Relaxed crystal structures

Sr3CaSn2 (P42/mcm), relaxed in r2SCAN:
{"group": "P4_2/mcm", "cell": {"a": 7.895, "c": 7.895}, "sites": [["Ca", "2b", 0, 0, 0.25], ["Sr", "2d", 0.5, 0.5, 0.25], ["Sr", "4e", 0, 0.5, 0.25], ["Sn", "4i", 0.2432, 0.2432, 0]]}
